Relaxed surfaces of YCo (Cmcm)

Miller indices refer to the conventional cell with roughly a = 4.1 Å, b = 10.5 Å, c = 3.9 Å. A slab's termination, or an adsorbate's site, needn't be the most stable one. Unless it was free, the lattice is the bulk crystal's, which may come from another functional.

A (010) slab (12 Co and 12 Y atoms), relaxed in r2SCAN:
24
Lattice="3.894 0 0 0 8.2151 0 0 0 28.743" pbc="T T F"
Y 2.921 0.113 7.641
Y 2.921 4.22 7.641
Co 0.974 2.167 8.617
Co 0.974 6.275 8.617
Co 2.921 2.175 9.681
Co 2.921 6.283 9.681
Y 0.974 0.124 10.615
Y 0.974 4.231 10.615
Y 2.921 2.211 12.877
Y 2.921 6.319 12.877
Co 0.974 0.167 13.816
Co 0.974 4.275 13.816
Co 2.921 0.177 14.927
Co 2.921 4.284 14.927
Y 0.974 2.24 15.866
Y 0.974 6.348 15.866
Y 2.921 0.22 18.128
Y 2.921 4.327 18.128
Co 0.974 2.276 19.062
Co 0.974 6.383 19.062
Co 2.921 2.284 20.126
Co 2.921 6.392 20.126
Y 0.974 0.231 21.102
Y 0.974 4.338 21.102
